Relaxed structures from a DFT study of C on Si's site next to Ga on Si's site in Si (Fd-3m)

They can include metastable forms and reference structures, such as a clean host or a free molecule. Learned potentials proposed many of the starting structures, and made any amorphous part.

A periodic cell (CGaSi254, charge -1), relaxed in HSE06:
256
Lattice="-10.8781 10.8781 10.8781 10.8781 -10.8781 10.8781 10.8781 10.8781 -10.8781" pbc="T T T"
Si 9.518 9.518 -9.519
Si 10.882 8.161 -8.157
Si 8.158 10.879 -8.158
Si 9.527 6.803 -6.794
Si 6.81 9.516 -6.788
Si 5.444 5.436 -5.438
Si 10.885 5.447 -5.428
Si 8.18 8.161 -5.418
Si 9.522 4.083 -4.075
Si 14.958 4.103 -4.056
Si 6.804 6.799 -4.075
Si 12.245 6.808 -4.063
Si 4.079 9.518 -4.079
Si 6.794 12.242 -4.088
Si 9.552 9.518 -4.044
Si 5.444 2.721 -2.722
Si 10.885 2.731 -2.711
Si 16.32 2.719 -2.721
Si 8.171 5.447 -2.711
Si 13.608 5.479 -2.679
Si 5.442 8.159 -2.718
Si 10.937 8.173 -2.659
Si 2.718 10.879 -2.719
Si 8.153 10.882 -2.727
Si 5.436 13.619 -2.741
Si 2.715 16.31 -2.714
Si 9.527 1.364 -1.355
Si 14.957 1.362 -1.359
Si 6.804 4.083 -1.36
Si 12.245 4.095 -1.351
Si 4.078 6.794 -1.365
Si 1.357 9.518 -1.359
Si 6.803 9.519 -1.358
Si 4.081 12.249 -1.371
Si 9.511 12.234 -1.37
Si 1.355 14.948 -1.355
Si 9.535 6.809 -1.349
Si 5.444 0.006 -0.001
Si 10.882 0.001 0.003
Si 16.318 -0.001 -0.001
Si 2.72 2.719 -0.003
Si 8.18 2.741 0.003
Si 13.601 2.726 0.004
Si 5.442 5.441 0.001
Si 10.937 5.499 0.014
Si 2.72 8.157 -0.001
Si 8.169 8.166 0.008
Si 5.44 10.884 -0.005
Si 2.718 13.594 0.003
Si 2.714 19.032 -0.001
Si 4.078 -1.358 1.358
Si 9.518 -1.36 1.36
Si 14.956 -1.362 1.361
Si 1.351 1.368 1.36
Si 6.81 1.371 1.358
Si 12.24 1.363 1.362
Si 17.676 1.362 1.36
Si 4.079 4.079 1.359
Si 9.552 4.114 1.36
Si 14.958 4.094 1.359
Si 1.357 6.8 1.36
Si 6.803 6.8 1.361
Si 12.32 6.889 1.371
Si 4.081 9.52 1.361
Si 9.54 9.521 1.362
Si 1.356 12.236 1.362
Si 6.804 12.237 1.359
Si 4.08 14.957 1.36
Si 1.348 17.666 1.358
Si 5.44 -2.721 2.719
Si 16.322 -2.721 2.725
Si 2.715 0.004 2.719
Si 8.158 0.001 2.721
Si 13.593 -0.001 2.724
Si -0.015 2.734 2.718
Si 5.436 2.716 2.721
Si 10.879 2.724 2.723
Si 16.313 2.726 2.716
Si 2.718 5.439 2.721
Si 8.153 5.431 2.724
Si 13.594 5.452 2.723
Si -0.007 8.162 2.716
Si 5.44 8.154 2.725
Si 10.881 8.152 2.742
Si 2.72 10.882 2.724
Si 8.168 10.875 2.717
Si -0.005 13.597 2.723
Si 5.442 13.597 2.719
Si -2.712 16.322 2.724
Si 2.718 16.317 2.721
Si 4.079 -4.078 4.082
Si 1.362 -1.357 4.083
Si 6.798 -1.36 4.081
Si 12.229 -1.36 4.088
Si -1.364 1.364 4.081
Si 4.076 1.357 4.083
Si 9.515 1.361 4.084
Si 14.955 1.363 4.077
Si 1.355 4.083 4.081
Si 6.794 4.07 4.084
Si 12.237 4.085 4.08
Si -1.376 6.808 4.072
Si 4.081 6.788 4.091
Si 9.511 6.788 4.076
Si 1.356 9.521 4.077
Si 6.804 9.517 4.079
Si -1.366 12.238 4.08
Si 4.079 12.246 4.088
Si -4.069 14.964 4.076
Si 1.358 14.961 4.084
Si 5.442 -5.441 5.439
Si 2.723 -2.716 5.446
Si 8.16 -2.723 5.439
Si 13.598 -2.723 5.438
Si 0.001 0.003 5.444
Si 5.435 -0.004 5.446
Si 16.314 0.001 5.435
Si -2.728 2.731 5.432
Si 2.716 2.719 5.444
Si 13.594 2.724 5.438
Si -0.012 5.447 5.432
Si 10.873 5.437 5.444
Si -2.78 8.173 5.38
Si 2.718 8.161 5.435
Si 8.161 8.153 5.44
Si 13.575 8.152 5.436
Si -5.433 10.9 5.436
Si -0.005 10.881 5.438
Si 5.442 10.877 5.438
Si -2.718 13.602 5.444
Si 10.863 -0.002 5.454
Si 8.15 2.712 5.451
Si 5.436 5.417 5.46
Si 2.721 13.612 5.454
Si 6.801 -4.082 6.798
Si 12.238 -4.085 6.795
Si 4.08 -1.36 6.813
Si 9.495 -1.36 6.823
Si 1.359 1.36 6.805
Si 6.79 1.352 6.815
Si 12.233 1.361 6.802
Si 4.079 4.046 6.834
Si -1.364 4.083 6.795
Si 9.514 4.075 6.803
Si 14.957 4.114 6.766
Si -4.09 6.809 6.782
Si 1.355 6.803 6.79
Si 6.799 6.793 6.803
Si 12.241 6.788 6.806
Si -1.395 9.518 6.765
Si 4.08 9.518 6.799
Si 9.538 9.521 6.779
Si -4.069 12.234 6.806
Si 1.358 12.242 6.802
Si 6.804 12.238 6.795
Si 13.602 -5.45 8.148
Si -2.728 5.447 8.146
Si -5.447 8.166 8.148
Si -0.022 8.161 8.137
Si 8.169 10.874 8.148
Si 8.163 -5.444 8.154
Si 5.446 -2.727 8.165
Si 10.878 -2.723 8.157
Si 2.716 0.003 8.172
Si 8.118 -0.011 8.199
Si -0.005 2.724 8.157
Si 5.425 2.66 8.219
Si 10.867 2.712 8.167
Si 2.715 5.444 8.151
Si 8.15 5.426 8.167
Si 5.438 8.156 8.16
Si 10.877 8.153 8.156
Si -2.712 10.883 8.164
Si 2.718 10.879 8.159
Si 6.801 -6.8 9.516
Si 12.238 -6.803 9.513
Si 9.519 -4.082 9.516
Si 9.502 1.352 9.527
Si -4.079 4.083 9.513
Si 1.363 4.086 9.508
Si 6.788 4.062 9.529
Si -6.8 6.8 9.514
Si -1.364 6.799 9.513
Si 4.078 6.795 9.52
Si 9.514 6.793 9.518
Si -4.081 9.519 9.514
Si 1.348 9.516 9.507
Si 6.803 9.519 9.514
Si -6.798 12.237 9.513
Si 4.083 -4.021 9.577
Si 6.74 -1.364 9.577
Si 1.442 -1.349 9.609
Si 4.068 1.278 9.609
Si 8.16 -8.159 10.875
Si 5.446 -5.433 10.871
Si 10.878 -5.441 10.875
Si 8.152 -2.727 10.871
Si 0.003 0.022 10.872
Si 10.871 -0.004 10.882
Si -2.717 2.721 10.873
Si 2.697 2.716 10.872
Si 8.098 2.66 10.892
Si -5.44 5.441 10.876
Si -0.002 5.436 10.873
Si 5.431 5.429 10.886
Si 10.857 5.417 10.881
Si -2.722 8.159 10.875
Si 2.714 8.157 10.874
Si 8.157 8.156 10.879
Si 2.953 -2.53 11.068
Si 5.25 -0.234 11.068
Si 9.495 -6.775 12.238
Si 6.74 -4.021 12.234
C 4.159 -1.44 12.158
Si 9.504 -1.36 12.237
Si 1.41 1.309 12.223
Si 6.708 1.277 12.249
Si 9.483 4.046 12.238
Si -1.34 4.059 12.241
Si 4.077 4.057 12.24
Si -4.075 6.794 12.239
Si 1.36 6.793 12.237
Si 6.797 6.795 12.239
Si 5.249 -2.53 13.364
Ga 2.923 -0.204 13.394
Si 8.118 -5.399 13.587
Si 8.146 0.003 13.601
Si 0.04 2.679 13.576
Si 5.445 2.716 13.62
Si -2.709 5.428 13.594
Si 2.722 5.429 13.595
Si 0 8.155 13.597
Si 4.068 -3.989 14.876
Si 1.41 -1.375 14.907
Si 6.708 -1.349 14.875
Si 4.094 1.309 14.907
Si 6.79 -6.783 14.95
Si -1.34 1.353 14.951
Si -4.074 4.075 14.958
Si 1.367 4.059 14.951
Si -1.356 6.793 14.958
Si 4.08 6.793 14.957
Si 5.425 -5.379 16.259
Si 0.04 -0.022 16.277
Si -2.708 2.711 16.309
Si 2.741 2.679 16.277
Si 0.008 5.427 16.309
Si 4.077 -1.358 17.655
Si 1.367 1.353 17.657
Si -1.355 4.074 17.672
Si 4.076 4.059 17.657
Si 2.722 -0.003 19.027
Si 0.008 2.711 19.025
Si 1.36 -1.361 20.391
Si -1.356 1.36 20.391
Si 0 -0.001 21.753

A periodic cell (CGaSi254, charge -1), relaxed in DD-r2SCAN (8.5% exact exchange):
256
Lattice="-10.8755 10.8755 10.8755 10.8755 -10.8755 10.8755 10.8755 10.8755 -10.8755" pbc="T T T"
Si 9.516 9.515 -9.517
Si 10.878 8.158 -8.155
Si 8.156 10.876 -8.156
Si 9.524 6.801 -6.793
Si 6.808 9.514 -6.787
Si 10.882 5.445 -5.427
Si 8.178 8.159 -5.417
Si 9.519 4.081 -4.075
Si 14.954 4.101 -4.055
Si 6.802 6.796 -4.074
Si 12.242 6.805 -4.062
Si 4.078 9.515 -4.079
Si 6.793 12.239 -4.087
Si 9.548 9.516 -4.045
Si 10.882 2.729 -2.711
Si 16.316 2.718 -2.72
Si 8.169 5.445 -2.711
Si 13.604 5.477 -2.679
Si 5.44 8.156 -2.717
Si 10.933 8.17 -2.66
Si 2.717 10.876 -2.719
Si 8.152 10.879 -2.726
Si 5.434 13.615 -2.741
Si 2.714 16.306 -2.715
Si 9.524 1.363 -1.355
Si 14.953 1.361 -1.359
Si 6.802 4.082 -1.36
Si 12.242 4.094 -1.351
Si 4.077 6.791 -1.365
Si 1.357 9.515 -1.359
Si 6.801 9.516 -1.358
Si 4.08 12.245 -1.37
Si 9.509 12.231 -1.369
Si 1.355 14.945 -1.356
Si 9.532 6.807 -1.349
Si 5.442 0.005 -0.002
Si 10.879 0.001 0.002
Si 2.719 2.718 -0.003
Si 8.178 2.739 0.003
Si 13.598 2.725 0.004
Si 5.44 5.439 0
Si 10.933 5.496 0.013
Si 2.719 8.155 -0.001
Si 8.166 8.164 0.008
Si 5.439 10.88 -0.005
Si 2.717 13.59 0.002
Si 2.713 19.027 -0.002
Si 4.076 -1.359 1.358
Si 9.516 -1.361 1.359
Si 14.952 -1.362 1.361
Si 1.351 1.367 1.359
Si 6.807 1.37 1.358
Si 12.236 1.362 1.362
Si 17.671 1.361 1.359
Si 4.078 4.077 1.359
Si 9.548 4.112 1.36
Si 14.954 4.092 1.359
Si 1.357 6.797 1.359
Si 6.801 6.798 1.36
Si 12.315 6.885 1.37
Si 4.079 9.517 1.361
Si 9.537 9.518 1.361
Si 1.356 12.232 1.362
Si 6.802 12.234 1.358
Si 4.078 14.953 1.359
Si 1.348 17.661 1.358
Si 16.317 -2.721 2.724
Si 2.714 0.004 2.718
Si 8.156 0 2.72
Si 13.59 -0.001 2.723
Si -0.015 2.733 2.717
Si 5.435 2.715 2.72
Si 10.876 2.723 2.722
Si 16.309 2.725 2.715
Si 2.717 5.437 2.72
Si 8.152 5.43 2.723
Si 13.591 5.45 2.722
Si -0.007 8.16 2.715
Si 5.439 8.151 2.724
Si 10.879 8.15 2.74
Si 2.719 10.879 2.723
Si 8.166 10.872 2.716
Si -0.005 13.593 2.722
Si 5.44 13.593 2.718
Si -2.713 16.317 2.723
Si 2.717 16.313 2.72
Si 4.078 -4.078 4.08
Si 1.361 -1.358 4.081
Si 6.796 -1.36 4.08
Si 12.226 -1.361 4.086
Si -1.363 1.363 4.08
Si 4.075 1.357 4.081
Si 9.512 1.361 4.083
Si 14.951 1.362 4.076
Si 1.355 4.081 4.08
Si 6.793 4.069 4.082
Si 12.234 4.083 4.079
Si -1.376 6.805 4.071
Si 4.08 6.786 4.089
Si 9.509 6.787 4.074
Si 1.356 9.518 4.076
Si 6.802 9.515 4.077
Si -1.366 12.235 4.079
Si 4.078 12.243 4.087
Si -4.069 14.959 4.074
Si 1.357 14.957 4.083
Si 5.44 -5.44 5.438
Si 2.722 -2.716 5.444
Si 8.157 -2.723 5.438
Si 13.594 -2.723 5.437
Si 0 0.003 5.442
Si 5.434 -0.004 5.444
Si 16.31 0.001 5.434
Si -2.727 2.729 5.431
Si 2.715 2.717 5.442
Si 8.148 2.711 5.449
Si 13.59 2.723 5.437
Si -0.012 5.445 5.431
Si 10.87 5.435 5.442
Si 13.573 8.15 5.433
Si -2.779 8.17 5.38
Si 2.717 8.159 5.434
Si 8.159 8.151 5.439
Si -5.432 10.896 5.433
Si -0.005 10.878 5.437
Si 5.44 10.874 5.437
Si -2.717 13.598 5.442
Si -5.433 16.309 5.439
Si 10.861 -0.002 5.452
Si 5.434 5.416 5.458
Si 2.72 13.608 5.452
Si 6.799 -4.081 6.796
Si 12.234 -4.085 6.793
Si 4.078 -1.361 6.811
Si 9.492 -1.361 6.821
Si 1.358 1.359 6.803
Si 6.788 1.351 6.813
Si 12.23 1.36 6.801
Si 4.078 4.045 6.831
Si -1.364 4.081 6.793
Si 9.512 4.074 6.801
Si 14.953 4.111 6.764
Si -4.089 6.807 6.78
Si 1.355 6.801 6.789
Si 6.797 6.791 6.801
Si 12.238 6.787 6.803
Si -1.394 9.516 6.764
Si 4.078 9.515 6.797
Si 9.536 9.518 6.777
Si -4.069 12.231 6.803
Si 1.357 12.239 6.8
Si 6.802 12.235 6.793
Si 13.598 -5.45 8.145
Si -2.727 5.445 8.144
Si 2.714 5.442 8.15
Si -5.446 8.164 8.146
Si -0.021 8.159 8.135
Si 8.167 10.871 8.145
Si 8.161 -5.443 8.152
Si 5.444 -2.726 8.163
Si 10.875 -2.723 8.155
Si 2.715 0.002 8.169
Si 8.116 -0.011 8.197
Si -0.005 2.723 8.154
Si 5.424 2.66 8.216
Si 10.864 2.711 8.164
Si 8.148 5.425 8.165
Si 5.437 8.153 8.158
Si 10.874 8.151 8.153
Si -2.713 10.88 8.161
Si 2.717 10.876 8.156
Si -5.433 13.595 8.153
Si 6.799 -6.798 9.514
Si 12.234 -6.802 9.51
Si 9.516 -4.081 9.514
Si 9.499 1.351 9.525
Si -4.079 4.082 9.51
Si 1.363 4.084 9.506
Si 6.787 4.061 9.526
Si -6.798 6.798 9.512
Si -1.364 6.796 9.51
Si 4.077 6.793 9.517
Si 9.512 6.791 9.516
Si -4.08 9.516 9.512
Si 1.348 9.514 9.505
Si 6.802 9.516 9.511
Si -6.797 12.234 9.511
Si 4.081 -4.02 9.575
Si 6.737 -1.364 9.575
Si 1.44 -1.35 9.605
Si 4.067 1.278 9.605
Si 8.157 -8.157 10.872
Si 5.444 -5.432 10.868
Si 10.875 -5.44 10.872
Si 8.15 -2.726 10.868
Si 0.004 0.021 10.869
Si 10.868 -0.004 10.879
Si -2.716 2.719 10.87
Si 2.697 2.714 10.869
Si 8.097 2.66 10.889
Si -5.439 5.439 10.873
Si -0.002 5.434 10.87
Si 5.43 5.427 10.883
Si 10.854 5.416 10.878
Si -2.721 8.156 10.873
Si 2.713 8.154 10.871
Si 8.155 8.153 10.876
Si 5.438 10.874 10.874
Si 2.949 -2.53 11.065
Si 5.248 -0.232 11.065
Si 9.492 -6.774 12.234
Si 6.738 -4.02 12.231
C 4.154 -1.436 12.159
Si 9.502 -1.361 12.234
Si 1.411 1.306 12.221
Si 6.708 1.278 12.245
Si 9.482 4.045 12.235
Si -1.34 4.058 12.238
Si 4.076 4.056 12.237
Si -4.074 6.792 12.236
Si 1.36 6.791 12.234
Si 6.796 6.793 12.236
Si 5.248 -2.53 13.363
Ga 2.916 -0.198 13.397
Si 8.116 -5.398 13.584
Si 8.143 0.002 13.597
Si 0.04 2.678 13.573
Si 5.443 2.714 13.616
Si -2.708 5.426 13.59
Si 2.721 5.427 13.591
Si -5.437 8.155 13.594
Si 0 8.153 13.594
Si 6.788 -6.782 14.946
Si 4.067 -3.99 14.873
Si 1.411 -1.374 14.901
Si 6.708 -1.35 14.873
Si 4.092 1.306 14.901
Si -1.34 1.352 14.947
Si 1.366 4.057 14.947
Si -4.073 4.074 14.954
Si -1.356 6.791 14.954
Si 4.079 6.791 14.953
Si 5.424 -5.379 16.255
Si 0.04 -0.022 16.272
Si -2.707 2.71 16.305
Si 2.74 2.677 16.272
Si 0.008 5.425 16.305
Si 4.076 -1.358 17.651
Si 1.366 1.352 17.652
Si -1.355 4.073 17.668
Si 4.075 4.057 17.652
Si 2.721 -0.004 19.022
Si 0.008 2.71 19.02
Si 1.36 -1.361 20.386
Si -1.356 1.359 20.386
Si 0 -0.001 21.748

A periodic cell (CGaSi254, charge -1), relaxed in r2SCAN:
256
Lattice="-10.8885 10.8885 10.8885 10.8885 -10.8885 10.8885 10.8885 10.8885 -10.8885" pbc="T T T"
Si 9.527 9.527 -9.528
Si 10.891 8.168 -8.165
Si 8.166 10.889 -8.166
Si 9.535 6.809 -6.801
Si 6.816 9.525 -6.795
Si 10.895 5.451 -5.433
Si 8.187 8.168 -5.424
Si 9.531 4.086 -4.08
Si 14.972 4.106 -4.06
Si 6.81 6.804 -4.079
Si 12.256 6.813 -4.067
Si 4.083 9.526 -4.084
Si 6.801 12.253 -4.092
Si 9.56 9.527 -4.049
Si 10.895 2.732 -2.714
Si 16.335 2.722 -2.724
Si 8.178 5.452 -2.714
Si 13.62 5.484 -2.682
Si 5.446 8.166 -2.721
Si 10.946 8.179 -2.663
Si 2.721 10.889 -2.722
Si 8.161 10.892 -2.729
Si 5.441 13.631 -2.744
Si 2.717 16.325 -2.718
Si 9.536 1.365 -1.357
Si 14.971 1.363 -1.36
Si 6.81 4.086 -1.361
Si 12.256 4.099 -1.352
Si 4.082 6.8 -1.366
Si 9.544 6.815 -1.351
Si 1.359 9.527 -1.36
Si 6.809 9.527 -1.36
Si 9.521 12.245 -1.371
Si 4.084 12.26 -1.372
Si 1.356 14.962 -1.357
Si 5.448 0.005 -0.002
Si 10.892 0.001 0.002
Si 2.722 2.721 -0.003
Si 8.187 2.742 0.003
Si 13.614 2.728 0.004
Si 5.446 5.445 0
Si 10.946 5.503 0.013
Si 2.722 8.165 -0.001
Si 8.176 8.173 0.008
Si 5.445 10.893 -0.005
Si 2.72 13.606 0.002
Si 2.716 19.049 -0.002
Si 4.081 -1.36 1.359
Si 9.527 -1.362 1.361
Si 14.97 -1.363 1.362
Si 1.352 1.369 1.361
Si 6.816 1.371 1.359
Si 12.251 1.363 1.363
Si 17.692 1.362 1.361
Si 4.083 4.082 1.36
Si 9.559 4.116 1.361
Si 14.972 4.096 1.36
Si 1.358 6.806 1.361
Si 6.809 6.806 1.362
Si 12.33 6.893 1.371
Si 4.084 9.528 1.362
Si 9.548 9.529 1.363
Si 1.358 12.247 1.363
Si 6.81 12.248 1.36
Si 4.083 14.971 1.361
Si 1.35 17.682 1.359
Si 16.337 -2.724 2.728
Si 2.717 0.004 2.721
Si 8.166 0 2.723
Si 13.606 -0.001 2.726
Si -0.015 2.736 2.721
Si 5.441 2.718 2.723
Si 10.889 2.726 2.725
Si 16.328 2.728 2.718
Si 2.721 5.444 2.723
Si 8.161 5.437 2.727
Si 13.607 5.456 2.725
Si -0.007 8.169 2.718
Si 5.445 8.161 2.728
Si 10.892 8.16 2.743
Si 2.722 10.892 2.726
Si 8.176 10.885 2.719
Si -0.005 13.609 2.725
Si 5.447 13.609 2.721
Si -2.716 16.336 2.727
Si 2.721 16.332 2.723
Si 4.083 -4.083 4.085
Si 1.363 -1.359 4.086
Si 6.804 -1.362 4.085
Si 12.241 -1.362 4.091
Si -1.365 1.365 4.085
Si 4.08 1.358 4.086
Si 9.524 1.362 4.087
Si 14.969 1.363 4.081
Si 1.356 4.086 4.085
Si 6.801 4.074 4.087
Si 12.249 4.088 4.084
Si -1.378 6.813 4.076
Si 4.084 6.794 4.094
Si 9.521 6.795 4.079
Si 1.357 9.529 4.081
Si 6.81 9.526 4.082
Si -1.367 12.249 4.084
Si 4.083 12.257 4.091
Si -4.074 14.977 4.079
Si 1.359 14.974 4.087
Si 5.447 -5.446 5.444
Si 8.167 -2.726 5.444
Si 13.611 -2.726 5.443
Si 0 0.003 5.449
Si 16.33 0.001 5.441
Si -2.73 2.732 5.437
Si 2.718 2.721 5.449
Si 13.607 2.726 5.443
Si 10.883 5.442 5.449
Si -0.012 5.451 5.437
Si -2.782 8.179 5.386
Si 2.72 8.168 5.441
Si 8.169 8.161 5.445
Si 13.589 8.16 5.44
Si -5.439 10.909 5.44
Si -0.005 10.891 5.443
Si 5.447 10.887 5.443
Si -2.721 13.615 5.449
Si -5.44 16.329 5.445
Si 2.725 -2.719 5.451
Si 5.44 -0.004 5.451
Si 10.874 -0.002 5.458
Si 8.158 2.715 5.455
Si 5.441 5.422 5.465
Si 2.723 13.624 5.459
Si 6.807 -4.086 6.805
Si 12.249 -4.089 6.801
Si 4.083 -1.362 6.819
Si 9.503 -1.362 6.829
Si 1.36 1.361 6.811
Si 6.796 1.353 6.821
Si 12.245 1.362 6.809
Si 4.082 4.05 6.839
Si -1.365 4.086 6.801
Si 9.523 4.079 6.809
Si 14.971 4.116 6.773
Si -4.094 6.815 6.788
Si 1.356 6.809 6.797
Si 6.805 6.799 6.809
Si 12.253 6.795 6.811
Si -1.396 9.527 6.773
Si 4.083 9.527 6.805
Si 9.547 9.53 6.785
Si -4.074 12.245 6.811
Si 6.81 12.249 6.801
Si 1.359 12.253 6.809
Si -0.021 8.168 8.145
Si 13.614 -5.456 8.155
Si 8.171 -5.45 8.161
Si 5.45 -2.73 8.173
Si 10.888 -2.726 8.165
Si 2.719 0.002 8.179
Si 8.125 -0.011 8.207
Si -0.005 2.726 8.164
Si 5.43 2.664 8.225
Si 10.877 2.715 8.174
Si 2.717 5.448 8.159
Si 8.158 5.431 8.174
Si -2.731 5.452 8.154
Si -5.453 8.173 8.156
Si 5.443 8.163 8.168
Si 10.887 8.161 8.163
Si -2.716 10.893 8.171
Si 2.721 10.889 8.166
Si 8.177 10.884 8.155
Si -5.44 13.611 8.163
Si 6.807 -6.807 9.525
Si 12.249 -6.81 9.522
Si 9.527 -4.086 9.525
Si 9.511 1.353 9.536
Si -4.083 4.086 9.522
Si 1.364 4.089 9.518
Si 6.795 4.066 9.537
Si -6.807 6.806 9.523
Si -1.365 6.804 9.522
Si 4.082 6.801 9.528
Si 9.523 6.799 9.527
Si -4.085 9.528 9.523
Si 1.35 9.525 9.517
Si 6.81 9.528 9.522
Si -6.805 12.248 9.522
Si 4.086 -4.025 9.586
Si 1.441 -1.351 9.616
Si 6.746 -1.365 9.586
Si 4.072 1.279 9.616
Si 8.167 -8.167 10.885
Si 5.451 -5.438 10.881
Si 10.888 -5.446 10.885
Si 8.159 -2.73 10.881
Si 0.004 0.021 10.883
Si 10.881 -0.004 10.892
Si -2.719 2.722 10.883
Si 2.7 2.717 10.883
Si 8.107 2.664 10.902
Si -5.445 5.445 10.886
Si -0.002 5.44 10.883
Si 5.436 5.434 10.896
Si 10.867 5.422 10.891
Si -2.724 8.166 10.886
Si 2.716 8.164 10.884
Si 8.164 8.163 10.889
Si 5.445 10.887 10.887
Si 2.952 -2.534 11.077
Si 5.254 -0.231 11.077
Si 9.503 -6.783 12.249
Si 6.746 -4.025 12.246
C 4.158 -1.438 12.174
Si 9.513 -1.362 12.249
Si 1.413 1.308 12.236
Si 9.493 4.05 12.25
Si 1.361 6.799 12.249
Si 6.716 1.279 12.26
Si -1.341 4.062 12.252
Si 4.08 4.061 12.252
Si -4.079 6.8 12.25
Si 6.804 6.801 12.25
Si 5.255 -2.534 13.38
Ga 2.918 -0.197 13.414
Si 8.126 -5.405 13.6
Si 8.153 0.002 13.613
Si 0.04 2.681 13.589
Si 5.449 2.717 13.632
Si -2.712 5.433 13.606
Si 2.724 5.434 13.608
Si -5.444 8.165 13.61
Si 0 8.163 13.61
Si 4.072 -3.995 14.891
Si 1.413 -1.376 14.919
Si 6.716 -1.351 14.891
Si 4.096 1.308 14.919
Si 6.796 -6.79 14.964
Si -1.341 1.353 14.964
Si -4.078 4.079 14.972
Si 1.368 4.062 14.964
Si -1.358 6.799 14.972
Si 4.083 6.799 14.971
Si 5.43 -5.386 16.275
Si 0.04 -0.022 16.292
Si -2.711 2.713 16.324
Si 2.743 2.681 16.292
Si 0.008 5.431 16.324
Si 4.08 -1.36 17.672
Si 1.368 1.353 17.673
Si -1.357 4.078 17.689
Si 4.08 4.062 17.673
Si 2.724 -0.004 19.045
Si 0.008 2.713 19.043
Si 1.361 -1.363 20.411
Si -1.358 1.361 20.41
Si 0 -0.001 21.774
